Relaxed crystal structures

Ti5C3Se2 (R-3m), relaxed in r2SCAN:
{"group": "R-3m", "cell": {"a": 3.227, "c": 42.332}, "sites": [["Ti", "3a", 0, 0, 0], ["Ti", "6c", 0, 0, 0.1925], ["Ti", "6c", 0, 0, 0.2795], ["C", "3b", 0, 0, 0.5], ["C", "6c", 0, 0, 0.3631], ["Se", "6c", 0, 0, 0.0976]]}
